Relaxed structures: amorphous Al0.9Sc0.1O0.91N0.39 on 4H-SiC

The learned potential PET-MAD made the insulator by melting and quenching. DFT then relaxed each cell, the stacks only partly.

A periodic stack with two interfaces, and hydrogen caps where the channel is cut (Al46C120H24N23O54Sc5Si120), relaxed in r2SCAN:
392
Lattice="9.2284 5.328 0 -9.2284 5.328 0 0 0 44.513" pbc="T T T"
Si 4.582 2.651 -0.003
Si -0.004 5.29 0.042
Si 3.098 5.312 0.039
Si -1.547 7.948 0.037
Si 1.546 2.682 0.108
Si -6.161 5.333 0.124
C 7.685 4.455 0.494
C -3.093 1.788 0.6
C 0.007 1.759 0.604
C -4.609 4.425 0.597
C -1.529 4.394 0.628
C 4.627 4.434 0.633
C -3.096 7.093 0.62
C -0.005 7.081 0.646
C 3.056 7.09 0.598
C 1.523 9.723 0.599
C 1.558 4.448 0.66
C -6.16 7.094 0.7
Si -3.081 1.781 2.496
Si -0.001 1.768 2.5
Si -4.608 4.433 2.51
Si -1.536 4.426 2.506
Si 1.543 4.443 2.536
Si 4.621 4.441 2.516
Si 7.691 4.449 2.472
Si -3.081 7.102 2.509
Si 0.005 7.101 2.519
Si 3.069 7.102 2.503
Si 1.527 9.755 2.501
Si -6.152 7.101 2.551
C -1.538 0.888 3.142
C 1.538 0.888 3.142
C -6.152 3.552 3.142
C -3.076 3.552 3.142
C 0 3.552 3.142
C 3.076 3.552 3.142
C 6.152 3.552 3.142
C -4.614 6.216 3.142
C -1.538 6.216 3.142
C 1.538 6.216 3.142
C 4.614 6.216 3.142
C 0 8.88 3.142
Si -1.538 0.888 5.036
Si 1.538 0.888 5.036
Si -6.152 3.552 5.036
Si -3.076 3.552 5.036
Si 0 3.552 5.036
Si 3.076 3.552 5.036
Si 6.152 3.552 5.036
Si -4.614 6.216 5.036
Si -1.538 6.216 5.036
Si 1.538 6.216 5.036
Si 4.614 6.216 5.036
Si 0 8.88 5.036
C -3.076 1.776 5.666
C 0 1.776 5.666
C 3.076 1.776 5.666
C -7.69 4.44 5.666
C -4.614 4.44 5.666
C -1.538 4.44 5.666
C 1.538 4.44 5.666
C 4.614 4.44 5.666
C 7.69 4.44 5.666
C -3.076 7.104 5.666
C 0 7.104 5.666
C 3.076 7.104 5.666
Si -3.076 1.776 7.554
Si 0 1.776 7.554
Si 3.076 1.776 7.554
Si -7.69 4.44 7.554
Si -4.614 4.44 7.554
Si -1.538 4.44 7.554
Si 1.538 4.44 7.554
Si 4.614 4.44 7.554
Si 7.69 4.44 7.554
Si -3.076 7.104 7.554
Si 0 7.104 7.554
Si 3.076 7.104 7.554
C 0 0 8.178
C -4.614 2.664 8.178
C -1.538 2.664 8.178
C 1.538 2.664 8.178
C 4.614 2.664 8.178
C -6.152 5.328 8.178
C -3.076 5.328 8.178
C 0 5.328 8.178
C 3.076 5.328 8.178
C 6.152 5.328 8.178
C -1.538 7.992 8.178
C 1.538 7.992 8.178
Si 0 0 10.071
Si -4.614 2.664 10.071
Si -1.538 2.664 10.071
Si 1.538 2.664 10.071
Si 4.614 2.664 10.071
Si -6.152 5.328 10.071
Si -3.076 5.328 10.071
Si 0 5.328 10.071
Si 3.076 5.328 10.071
Si 6.152 5.328 10.071
Si -1.538 7.992 10.071
Si 1.538 7.992 10.071
C -3.076 1.776 10.702
C 0 1.776 10.702
C 3.076 1.776 10.702
C -7.69 4.44 10.702
C -4.614 4.44 10.702
C -1.538 4.44 10.702
C 1.538 4.44 10.702
C 4.614 4.44 10.702
C 7.69 4.44 10.702
C -3.076 7.104 10.702
C 0 7.104 10.702
C 3.076 7.104 10.702
H -3.076 1.776 11.772
H 0 1.776 11.772
H 3.076 1.776 11.772
H -7.69 4.44 11.772
H -4.614 4.44 11.772
H -1.538 4.44 11.772
H 1.538 4.44 11.772
H 4.614 4.44 11.772
H 7.69 4.44 11.772
H -3.076 7.104 11.772
H 0 7.104 11.772
H 3.076 7.104 11.772
H -3.076 1.776 15.632
H 0 1.776 15.632
H 3.076 1.776 15.632
H -7.69 4.44 15.632
H -4.614 4.44 15.632
H -1.538 4.44 15.632
H 1.538 4.44 15.632
H 4.614 4.44 15.632
H 7.69 4.44 15.632
H -3.076 7.104 15.632
H 0 7.104 15.632
H 3.076 7.104 15.632
C -3.076 1.776 16.702
C 0 1.776 16.702
C 3.076 1.776 16.702
C -7.69 4.44 16.702
C -4.614 4.44 16.702
C -1.538 4.44 16.702
C 1.538 4.44 16.702
C 4.614 4.44 16.702
C 7.69 4.44 16.702
C -3.076 7.104 16.702
C 0 7.104 16.702
C 3.076 7.104 16.702
Si 0 0 17.333
Si -4.614 2.664 17.333
Si -1.538 2.664 17.333
Si 1.538 2.664 17.333
Si 4.614 2.664 17.333
Si -6.152 5.328 17.333
Si -3.076 5.328 17.333
Si 0 5.328 17.333
Si 3.076 5.328 17.333
Si 6.152 5.328 17.333
Si -1.538 7.992 17.333
Si 1.538 7.992 17.333
C 0 0 19.227
C -4.614 2.664 19.227
C -1.538 2.664 19.227
C 1.538 2.664 19.227
C 4.614 2.664 19.227
C -6.152 5.328 19.227
C -3.076 5.328 19.227
C 0 5.328 19.227
C 3.076 5.328 19.227
C 6.152 5.328 19.227
C -1.538 7.992 19.227
C 1.538 7.992 19.227
Si -3.076 1.776 19.85
Si 0 1.776 19.85
Si 3.076 1.776 19.85
Si -7.69 4.44 19.85
Si -4.614 4.44 19.85
Si -1.538 4.44 19.85
Si 1.538 4.44 19.85
Si 4.614 4.44 19.85
Si 7.69 4.44 19.85
Si -3.076 7.104 19.85
Si 0 7.104 19.85
Si 3.076 7.104 19.85
C -3.076 1.776 21.738
C 0 1.776 21.738
C 3.076 1.776 21.738
C -7.69 4.44 21.738
C -4.614 4.44 21.738
C -1.538 4.44 21.738
C 1.538 4.44 21.738
C 4.614 4.44 21.738
C 7.69 4.44 21.738
C -3.076 7.104 21.738
C 0 7.104 21.738
C 3.076 7.104 21.738
Si -1.538 0.888 22.369
Si 1.538 0.888 22.369
Si -6.152 3.552 22.369
Si -3.076 3.552 22.369
Si 0 3.552 22.369
Si 3.076 3.552 22.369
Si 6.152 3.552 22.369
Si -4.614 6.216 22.369
Si -1.538 6.216 22.369
Si 1.538 6.216 22.369
Si 4.614 6.216 22.369
Si 0 8.88 22.369
C -1.538 0.888 24.262
C 1.538 0.888 24.262
C -6.152 3.552 24.262
C -3.076 3.552 24.262
C 0 3.552 24.262
C 3.076 3.552 24.262
C 6.152 3.552 24.262
C -4.614 6.216 24.262
C -1.538 6.216 24.262
C 1.538 6.216 24.262
C 4.614 6.216 24.262
C 0 8.88 24.262
Si -3.074 1.775 24.879
Si 0.003 1.77 24.909
Si 3.07 1.781 24.897
Si -7.699 4.445 24.92
Si -4.617 4.442 24.875
Si -1.542 4.44 24.881
Si 1.543 4.445 24.915
Si 4.614 4.445 24.874
Si -3.067 7.103 24.878
Si -0.001 7.106 24.911
Si 3.075 7.103 24.895
Si -1.529 9.769 24.9
C -1.545 4.442 26.747
C -4.623 4.461 26.733
C -3.056 7.12 26.749
C -3.066 1.772 26.763
C 0.002 1.775 26.822
C 3.064 1.804 26.805
C 7.707 4.45 26.821
C -7.713 4.461 26.834
C 1.553 4.464 26.846
C 4.621 4.455 26.758
C 0.001 7.12 26.816
C 3.086 7.108 26.768
Si 4.636 2.683 27.33
Si 6.161 5.325 27.343
Si -4.609 2.694 27.364
Si -1.543 2.676 27.377
Si -6.152 5.335 27.375
Si -3.085 5.337 27.386
Si -0.024 5.341 27.404
Si 3.113 5.359 27.438
Si -1.532 8.001 27.421
Si -0.015 0.018 27.529
Si 1.519 2.689 27.462
Si 1.568 7.988 27.477
O -1.553 2.701 29.038
O -0.169 5.261 29.026
O -6.071 5.436 29.027
O -4.461 7.984 28.976
N -4.517 2.702 29.055
O 1.351 2.711 29.128
O 6.136 5.249 29.053
N -3.141 5.372 29.095
O 3.396 5.394 29.091
N 1.671 8.011 29.146
O -1.573 8.064 29.123
O 9.107 5.381 29.26
Al -4.602 6.318 29.807
Al 4.927 6.397 29.876
Al -3.031 3.662 30.031
Al 6.147 3.579 30.093
Al -0.021 3.678 30.075
Al -1.691 6.152 30.208
Al 3.171 8.46 30.177
Al 0.437 8.464 30.361
Sc 1.543 1 30.528
Al -1.429 0.893 30.634
Al 3.035 5.069 30.845
O -3.029 1.752 31.03
N -1.536 4.453 31.016
O -3.165 7.221 30.955
O -4.519 3.932 31.249
O 1.376 4.698 31.209
O 3.648 6.804 31.208
O -0.328 7.069 31.211
N 4.616 4.209 31.328
N -5.737 6.526 31.325
N -0.148 2.038 31.418
O 7.228 4.611 31.402
N 1.791 9.364 31.453
Al -4.606 7.782 31.965
Al 0.413 5.808 32.232
Al -5.562 4.937 32.34
Al -1.152 3.388 32.418
Al 5.034 7.648 32.536
Al 5.865 4.592 32.718
Al 1.834 8.497 33.112
O -2.653 3.062 33.324
O 1.534 6.707 33.348
O -0.366 4.731 33.418
N -5.59 3.391 33.501
O -3.711 8.196 33.461
O 5.437 6.055 33.638
O -5.48 6.116 33.886
O 1.013 9.703 34.34
Al -3.956 6.873 34.654
O -0.779 7.238 34.74
Al -7.031 5.816 34.803
Al -2.77 3.608 34.975
O -2.862 5.444 34.97
Al -0.913 5.505 34.964
Al 2.013 6.02 34.994
Al -0.443 8.84 35.246
Al -5.625 3.394 35.313
O 7.327 4.472 35.384
N 3.483 5.062 35.376
Al 5.05 6.045 35.482
O -4.076 2.64 35.678
O -1.168 3.619 35.681
O 2.332 7.596 35.785
N 1.92 2.014 35.895
O 0.651 5.305 35.942
Al 3.184 3.461 36.119
O -6.193 4.889 36.087
O -4.504 7.785 36.083
Al 0.176 2.634 36.362
O -0.641 1.186 36.938
O 0.02 8.703 37.088
O 5.68 6 37.247
Sc 7.377 4.861 37.273
Al -6.474 6.12 37.346
Al 1.587 7.87 37.326
Al 0.304 5.116 37.732
Al -4.276 7.949 37.859
O 3.341 3.557 38.047
O -1.298 5.838 38.01
N 0.519 3.311 38.201
O 2.718 8.827 38.279
N -4.924 6.263 38.373
N 1.374 6.445 38.403
N -2.693 8.568 38.52
Al -0.209 1.61 38.605
O -7.837 5.926 38.554
O -3.562 3.418 38.74
Sc -3.038 5.407 38.8
Al 5.948 6.921 38.802
Sc -0.754 7.632 38.989
Al -5.167 3.235 39.432
Al 2.013 3.292 39.381
Al 2.766 5.884 39.406
Al -7.406 4.494 39.476
N -1.673 1.18 39.561
N 4.294 6.79 39.974
O 0.524 8.923 40.1
Al -5.179 6.276 40.295
Al -3.176 8.648 40.361
N -5.882 4.483 40.567
N 1.991 4.759 40.621
N -3.348 6.701 40.551
N 2.577 2.018 40.692
O -0.565 6.587 40.817
O 4.62 4.24 40.868
O -1.757 9.362 41.086
Sc 7.638 6.113 41.623
Al 4.505 5.872 41.725
Al 0.927 5.97 41.653
Al -0.168 8.827 41.81
Al 3.13 3.539 41.86
Al -2.064 6.416 41.871
Al 1.728 1.127 42.142
Al -6.2 3.642 42.18
N -9.024 5.345 42.585
N 1.461 7.907 42.589
O -1.513 2.402 42.82
O 5.937 5.605 42.798
O 4.356 7.942 42.81
O 4.364 2.697 42.92
O -2.909 5.314 42.903
O 0.046 5.253 42.945
O 3.187 5.256 42.867
O -1.424 7.782 42.917
O 1.678 2.697 42.975
O -6.281 5.319 42.964
Si -1.531 2.63 44.421
Si -9.187 5.336 44.388
Si 1.497 7.926 44.412
Si -3.042 5.303 44.505
Si 6.104 5.367 44.462
Si 4.591 7.972 44.483

A periodic stack with two interfaces, and hydrogen caps where the channel is cut (Al46C120H24N23O54Sc5Si120), relaxed in r2SCAN:
392
Lattice="9.2284 5.328 0 -9.2284 5.328 0 0 0 45.1363" pbc="T T T"
Si -4.608 7.981 0.042
Si 1.552 2.625 0.074
Si -0.038 5.303 0.103
Si 3.037 5.314 0.096
C -1.568 9.725 0.505
C 0.001 1.727 0.557
C -4.631 4.411 0.583
C -1.552 4.399 0.636
C 1.508 4.41 0.65
C 4.597 4.438 0.615
C -3.105 7.061 0.647
C -0.017 7.074 0.647
C 3.039 7.088 0.635
C 6.145 7.093 0.605
C 1.515 9.751 0.591
C -6.148 7.086 0.66
Si 0 1.759 2.49
Si -4.614 4.433 2.493
Si -1.546 4.429 2.519
Si 1.532 4.435 2.549
Si 4.618 4.444 2.515
Si -6.15 7.098 2.534
Si -3.082 7.095 2.521
Si -0.004 7.102 2.527
Si 3.07 7.105 2.518
Si 6.152 7.101 2.492
Si -1.544 9.762 2.464
Si 1.531 9.766 2.492
C -1.538 0.888 3.142
C 1.538 0.888 3.142
C -6.152 3.552 3.142
C -3.076 3.552 3.142
C 0 3.552 3.142
C 3.076 3.552 3.142
C 6.152 3.552 3.142
C -4.614 6.216 3.142
C -1.538 6.216 3.142
C 1.538 6.216 3.142
C 4.614 6.216 3.142
C 0 8.88 3.142
Si -1.538 0.888 5.036
Si 1.538 0.888 5.036
Si -6.152 3.552 5.036
Si -3.076 3.552 5.036
Si 0 3.552 5.036
Si 3.076 3.552 5.036
Si 6.152 3.552 5.036
Si -4.614 6.216 5.036
Si -1.538 6.216 5.036
Si 1.538 6.216 5.036
Si 4.614 6.216 5.036
Si 0 8.88 5.036
C -3.076 1.776 5.666
C 0 1.776 5.666
C 3.076 1.776 5.666
C -7.69 4.44 5.666
C -4.614 4.44 5.666
C -1.538 4.44 5.666
C 1.538 4.44 5.666
C 4.614 4.44 5.666
C 7.69 4.44 5.666
C -3.076 7.104 5.666
C 0 7.104 5.666
C 3.076 7.104 5.666
Si -3.076 1.776 7.554
Si 0 1.776 7.554
Si 3.076 1.776 7.554
Si -7.69 4.44 7.554
Si -4.614 4.44 7.554
Si -1.538 4.44 7.554
Si 1.538 4.44 7.554
Si 4.614 4.44 7.554
Si 7.69 4.44 7.554
Si -3.076 7.104 7.554
Si 0 7.104 7.554
Si 3.076 7.104 7.554
C 0 0 8.178
C -4.614 2.664 8.178
C -1.538 2.664 8.178
C 1.538 2.664 8.178
C 4.614 2.664 8.178
C -6.152 5.328 8.178
C -3.076 5.328 8.178
C 0 5.328 8.178
C 3.076 5.328 8.178
C 6.152 5.328 8.178
C -1.538 7.992 8.178
C 1.538 7.992 8.178
Si 0 0 10.071
Si -4.614 2.664 10.071
Si -1.538 2.664 10.071
Si 1.538 2.664 10.071
Si 4.614 2.664 10.071
Si -6.152 5.328 10.071
Si -3.076 5.328 10.071
Si 0 5.328 10.071
Si 3.076 5.328 10.071
Si 6.152 5.328 10.071
Si -1.538 7.992 10.071
Si 1.538 7.992 10.071
C -3.076 1.776 10.702
C 0 1.776 10.702
C 3.076 1.776 10.702
C -7.69 4.44 10.702
C -4.614 4.44 10.702
C -1.538 4.44 10.702
C 1.538 4.44 10.702
C 4.614 4.44 10.702
C 7.69 4.44 10.702
C -3.076 7.104 10.702
C 0 7.104 10.702
C 3.076 7.104 10.702
H -3.076 1.776 11.772
H 0 1.776 11.772
H 3.076 1.776 11.772
H -7.69 4.44 11.772
H -4.614 4.44 11.772
H -1.538 4.44 11.772
H 1.538 4.44 11.772
H 4.614 4.44 11.772
H 7.69 4.44 11.772
H -3.076 7.104 11.772
H 0 7.104 11.772
H 3.076 7.104 11.772
H -3.076 1.776 15.632
H 0 1.776 15.632
H 3.076 1.776 15.632
H -7.69 4.44 15.632
H -4.614 4.44 15.632
H -1.538 4.44 15.632
H 1.538 4.44 15.632
H 4.614 4.44 15.632
H 7.69 4.44 15.632
H -3.076 7.104 15.632
H 0 7.104 15.632
H 3.076 7.104 15.632
C -3.076 1.776 16.702
C 0 1.776 16.702
C 3.076 1.776 16.702
C -7.69 4.44 16.702
C -4.614 4.44 16.702
C -1.538 4.44 16.702
C 1.538 4.44 16.702
C 4.614 4.44 16.702
C 7.69 4.44 16.702
C -3.076 7.104 16.702
C 0 7.104 16.702
C 3.076 7.104 16.702
Si 0 0 17.333
Si -4.614 2.664 17.333
Si -1.538 2.664 17.333
Si 1.538 2.664 17.333
Si 4.614 2.664 17.333
Si -6.152 5.328 17.333
Si -3.076 5.328 17.333
Si 0 5.328 17.333
Si 3.076 5.328 17.333
Si 6.152 5.328 17.333
Si -1.538 7.992 17.333
Si 1.538 7.992 17.333
C 0 0 19.227
C -4.614 2.664 19.227
C -1.538 2.664 19.227
C 1.538 2.664 19.227
C 4.614 2.664 19.227
C -6.152 5.328 19.227
C -3.076 5.328 19.227
C 0 5.328 19.227
C 3.076 5.328 19.227
C 6.152 5.328 19.227
C -1.538 7.992 19.227
C 1.538 7.992 19.227
Si -3.076 1.776 19.85
Si 0 1.776 19.85
Si 3.076 1.776 19.85
Si -7.69 4.44 19.85
Si -4.614 4.44 19.85
Si -1.538 4.44 19.85
Si 1.538 4.44 19.85
Si 4.614 4.44 19.85
Si 7.69 4.44 19.85
Si -3.076 7.104 19.85
Si 0 7.104 19.85
Si 3.076 7.104 19.85
C -3.076 1.776 21.738
C 0 1.776 21.738
C 3.076 1.776 21.738
C -7.69 4.44 21.738
C -4.614 4.44 21.738
C -1.538 4.44 21.738
C 1.538 4.44 21.738
C 4.614 4.44 21.738
C 7.69 4.44 21.738
C -3.076 7.104 21.738
C 0 7.104 21.738
C 3.076 7.104 21.738
Si -1.538 0.888 22.369
Si 1.538 0.888 22.369
Si -6.152 3.552 22.369
Si -3.076 3.552 22.369
Si 0 3.552 22.369
Si 3.076 3.552 22.369
Si 6.152 3.552 22.369
Si -4.614 6.216 22.369
Si -1.538 6.216 22.369
Si 1.538 6.216 22.369
Si 4.614 6.216 22.369
Si 0 8.88 22.369
C -1.538 0.888 24.262
C 1.538 0.888 24.262
C -6.152 3.552 24.262
C -3.076 3.552 24.262
C 0 3.552 24.262
C 3.076 3.552 24.262
C 6.152 3.552 24.262
C -4.614 6.216 24.262
C -1.538 6.216 24.262
C 1.538 6.216 24.262
C 4.614 6.216 24.262
C 0 8.88 24.262
Si -3.077 1.777 24.883
Si 0.006 1.784 24.877
Si 3.079 1.781 24.897
Si -7.685 4.444 24.9
Si -4.609 4.447 24.901
Si -1.536 4.443 24.895
Si 1.539 4.439 24.9
Si 4.617 4.436 24.895
Si 7.687 4.441 24.882
Si -3.07 7.109 24.93
Si 0.012 7.114 24.916
Si 3.074 7.104 24.906
C 0.019 1.804 26.743
C -3.075 1.797 26.77
C 3.099 1.803 26.788
C 4.627 4.439 26.78
C -7.666 4.48 26.789
C -4.595 4.477 26.81
C -1.523 4.46 26.778
C 1.549 4.451 26.78
C 7.687 4.469 26.753
C 0.041 7.147 26.814
C 3.09 7.117 26.803
C -3.046 7.133 26.888
Si 0.002 0.032 27.328
Si -4.612 2.691 27.358
Si -1.521 2.673 27.372
Si 1.553 2.671 27.437
Si 3.094 5.324 27.412
Si 6.14 5.345 27.404
Si -6.138 5.382 27.418
Si 0.023 5.361 27.411
Si -1.47 8.056 27.447
Si 4.611 2.681 27.455
Si -3.032 5.339 27.464
Si 1.592 8.059 27.52
O -0.163 0.14 28.963
O 3.125 5.134 29.039
N -1.561 2.618 29.114
O -4.587 2.747 29.058
O 4.471 2.705 29.145
O -2.873 5.242 29.122
O -6.061 5.405 29.086
N 0.041 5.378 29.133
O -1.239 8.265 29.084
N 1.517 2.611 29.169
N 6.09 5.381 29.152
N 1.702 8.168 29.232
Al -3.172 1.852 29.777
Al -0.052 1.773 29.911
Al -6.035 3.752 29.922
Al -1.234 4.262 29.978
Al 1.646 4.544 30.038
Al 7.729 4.568 29.967
Al 0.381 7.081 29.967
Al 2.962 2.061 30.249
Al 4.798 4.231 30.182
Al -3.547 5.266 30.8
O 0.228 3.583 31.137
O 3.184 3.782 31.091
O 1.535 6.032 31.11
N -0.753 0.632 31.314
N 6.392 4.074 31.38
N -5.084 4.29 31.434
N -2.336 4.049 31.454
O 5.656 6.93 31.536
O -0.589 7.394 31.465
N 2.344 1.365 31.919
N -3.739 6.701 31.873
Al 6.816 5.691 32.135
Al -2.264 7.766 32.09
Al -3.842 3.195 32.372
Al 0.643 0.94 32.478
Al -5.301 5.944 32.521
Al 0.682 6.54 32.533
Al -0.976 3.797 32.675
Sc 1.968 3.83 32.904
O 0.078 2.427 33.419
N -0.233 5.256 33.428
O 1.388 7.978 33.427
N 2.631 5.545 33.815
O -4.97 3.184 33.941
O -2.626 3.256 33.91
O 6.761 5.7 33.92
N -1.402 8.013 34.03
O -8.716 5.372 34.08
Al 2.919 7.367 34.156
Al 0.257 8.947 34.332
O -4.876 5.988 34.414
Al 6.747 3.992 34.669
Al -1.009 6.184 34.755
O 2.232 2.585 34.875
Al -3.881 4.505 34.902
Al -2.402 1.845 35.009
Al 0.615 1.757 35.041
O 5.186 3.497 35.287
Al -5.322 7.497 35.398
O -2.268 5.213 35.645
Al 2.174 5.431 35.59
O -0.944 2.59 35.862
N 2.605 7.286 36.028
O 7.181 4.845 36.228
O 5.471 6.794 36.17
O 0.264 8.754 36.162
N 0.335 5.652 36.258
Al 5.27 4.993 36.532
O 0.765 0.778 36.61
O -4.486 4.157 36.577
Al -0.955 4.301 36.596
O 3.415 4.675 36.581
Al 4.129 7.816 36.825
Al 0.996 7.302 36.933
Al -0.446 10.154 36.972
N -5.503 7.127 37.298
Al -7.177 6.33 37.764
Al -4.755 5.374 37.886
Al 3.688 3.642 37.974
O -0.958 4.175 38.408
N 5.262 4.593 38.352
N -6.372 4.868 38.614
O 4.028 7.673 38.61
O -0.686 9.948 38.692
N 1.071 7.326 38.822
O 2.266 3.994 38.948
O -1.769 7.797 39.028
Al 6.816 4.119 39.14
O -3.426 5.269 39.079
O 1.215 1.523 39.294
Al 2.545 8.44 39.313
Sc 0.511 5.333 39.393
Sc 5.186 6.385 39.705
Al -0.086 8.518 39.731
Al -2.155 4.089 39.782
Al -2.628 6.624 39.992
Al 1.867 2.877 40.208
Al -7.089 5.548 40.2
O -2.561 2.49 40.43
O 6.654 5.072 40.674
N -1.375 5.487 40.814
N 1.58 9.269 40.765
O -3.629 7.617 40.982
O 3.929 6.221 41.094
O 2.764 1.659 41.171
O 1.151 4.136 41.183
O -0.791 8.542 41.385
Sc -1.92 1.262 42.074
Sc -2.767 8.844 42.179
Al 0.634 9.079 42.34
Al -1.517 5.871 42.627
Al 4.3 6.228 42.756
Al -6.001 7.073 42.85
Al 1.443 4.435 42.851
N 5.949 5.407 43.282
O -0.059 10.497 43.314
O -1.465 2.542 43.455
O 4.581 2.649 43.516
O 1.791 2.786 43.522
O -2.901 5.247 43.49
O 0.005 5.243 43.527
O 2.896 5.3 43.521
O -6.207 5.505 43.518
O -1.632 7.568 43.498
O 4.466 7.787 43.505
O 1.359 8.002 43.499
Si 6.113 5.343 45.021
Si -0.015 10.6 44.998
Si -1.545 2.63 45.081
Si -6.167 5.303 45.131
Si -3.086 5.28 45.098
Si -1.573 7.888 45.13
Si 1.502 7.975 45.106
Si 4.586 7.961 45.105
